Relaxed surfaces of BiInS2 (P21/m)

Miller indices refer to the conventional cell with roughly a = 6.4 Å, b = 4.0 Å, c = 8.9 Å, beta = 110.9°. A slab's termination, or an adsorbate's site, needn't be the most stable one. Unless it was free, the lattice is the bulk crystal's, which may come from another functional.

A (100) slab (6 Bi, 6 In and 12 S atoms), relaxed in r2SCAN:
24
Lattice="4.0372 0 0 0 8.9618 0 0 0 30.226" pbc="T T F"
S 3.028 2.21 7.112
In 1.009 3.727 7.912
S 3.028 5.461 8.107
Bi 3.028 8.86 8.323
S 1.009 3.214 10.367
Bi 1.009 0.422 10.551
In 3.028 4.97 10.645
S 1.009 6.648 11.059
S 3.028 4.678 13.222
In 1.009 6.409 13.644
Bi 3.028 2.095 14.002
S 3.028 8.071 14.102
S 1.009 5.667 16.124
Bi 1.009 2.681 16.224
In 3.028 7.328 16.582
S 1.009 0.098 17.004
S 3.028 7.09 19.167
In 1.009 8.768 19.581
Bi 3.028 4.353 19.675
S 3.028 1.562 19.859
Bi 1.009 4.877 21.903
S 1.009 8.276 22.119
In 3.028 1.049 22.314
S 1.009 2.565 23.114

A (101) slab (6 Bi, 6 In and 12 S atoms), relaxed in r2SCAN:
24
Lattice="4.0372 0 0 0 12.8201 0 0 0 25.596" pbc="T T F"
S 1.009 1.651 7.149
S 1.009 11.077 7.692
Bi 3.028 6.944 7.82
In 3.028 12.754 7.759
S 3.028 4.685 9.14
In 1.009 2.702 9.422
Bi 1.009 8.685 9.357
S 3.028 1.042 10.067
S 1.009 6.854 11.422
In 3.028 5.1 11.735
S 1.009 3.359 11.914
Bi 3.028 12.004 12.009
Bi 1.009 0.816 13.587
S 3.028 9.461 13.681
In 1.009 7.72 13.861
S 3.028 5.966 14.174
S 1.009 11.778 15.529
Bi 3.028 4.135 16.239
In 3.028 10.118 16.174
S 1.009 8.135 16.456
In 1.009 0.066 17.837
Bi 1.009 5.876 17.776
S 3.028 1.743 17.904
S 3.028 11.169 18.447

A (20-1) slab (8 Bi, 8 In and 16 S atoms), relaxed in r2SCAN:
32
Lattice="4.0372 0 0 0 16.6402 0 0 0 26.3775" pbc="T T F"
S 1.009 2.654 7.087
S 3.028 10.745 7.365
Bi 3.028 8.209 7.846
In 3.028 3.487 8.223
In 1.009 11.958 8.6
S 1.009 5.323 9.271
S 3.028 13.56 9.282
Bi 1.009 7.916 10.068
Bi 3.028 0.068 10.614
S 3.028 2.683 10.663
S 1.009 10.744 10.789
In 3.028 12.319 11.549
In 1.009 4.261 11.601
S 1.009 13.811 12.472
S 3.028 5.634 12.67
Bi 1.009 16.53 12.881
Bi 3.028 8.477 13.496
S 1.009 2.733 13.708
S 3.028 11.196 13.905
In 3.028 4.106 14.776
In 1.009 12.688 14.829
S 3.028 14.263 15.589
S 1.009 5.684 15.714
Bi 1.009 8.299 15.763
Bi 3.028 0.451 16.309
S 3.028 3.044 17.107
S 1.009 11.447 17.095
In 3.028 13.049 17.777
In 1.009 4.88 18.155
Bi 1.009 0.158 18.532
S 1.009 14.262 19.013
S 3.028 5.712 19.29
